Relaxed crystal structures

V5P3N (P63/mcm), no spin, relaxed in r2SCAN:
{"group": "P6_3/mcm", "cell": {"a": 6.827, "c": 5.067}, "sites": [["V", "4d", "1/3", "2/3", 0], ["V", "6g", 0.2309, 0, 0.25], ["P", "6g", 0.5959, 0, 0.25], ["N", "2b", 0, 0, 0]]}

V5Pt3N (P63/mcm), relaxed in r2SCAN:
{"group": "P6_3/mcm", "cell": {"a": 7.555, "c": 4.834}, "sites": [["V", "4d", "1/3", "2/3", 0], ["V", "6g", 0.2168, 0, 0.25], ["Pt", "6g", 0.5897, 0, 0.25], ["N", "2b", 0, 0, 0]]}

LiVN (P4/nmm), relaxed in r2SCAN:
{"group": "P4/nmm", "origin": 2, "cell": {"a": 3.379, "c": 5.084}, "sites": [["V", "2a", 0.75, 0.25, 0], ["Li", "2b", 0.75, 0.25, 0.5], ["N", "2c", 0.25, 0.25, 0.2397]]}

V6P2N (P-62m), relaxed in r2SCAN:
{"group": "P-62m", "cell": {"a": 6.246, "c": 3.016}, "sites": [["V", "3f", 0.2385, 0, 0], ["V", "3g", 0.6078, 0, 0.5], ["P", "2c", "1/3", "2/3", 0], ["N", "1b", 0, 0, 0.5]]}

V9Si6N2 (P312), no spin, relaxed in r2SCAN:
{"group": "P312", "cell": {"a": 6.981, "c": 4.89}, "sites": [["V", "1c", "1/3", "2/3", 0], ["V", "1d", "1/3", "2/3", 0.5], ["V", "1e", "2/3", "1/3", 0], ["V", "6l", 0.227, -0.0049, 0.25], ["Si", "6l", 0.5938, 0.014, 0.2645], ["N", "1a", 0, 0, 0], ["N", "1b", 0, 0, 0.5]]}

V9Si7N2 (P312), no spin, relaxed in r2SCAN:
{"group": "P312", "cell": {"a": 7.089, "c": 4.854}, "sites": [["V", "1c", "1/3", "2/3", 0], ["V", "1d", "1/3", "2/3", 0.5], ["V", "1e", "2/3", "1/3", 0], ["Si", "1f", "2/3", "1/3", 0.5], ["V", "6l", 0.2285, 0.0021, 0.2523], ["Si", "6l", 0.5895, -0.0028, 0.2443], ["N", "1a", 0, 0, 0], ["N", "1b", 0, 0, 0.5]]}

V5Al3N (P63/mcm), relaxed in r2SCAN:
{"group": "P6_3/mcm", "cell": {"a": 7.385, "c": 4.938}, "sites": [["V", "4d", "1/3", "2/3", 0], ["V", "6g", 0.221, 0, 0.25], ["Al", "6g", 0.589, 0, 0.25], ["N", "2b", 0, 0, 0]]}
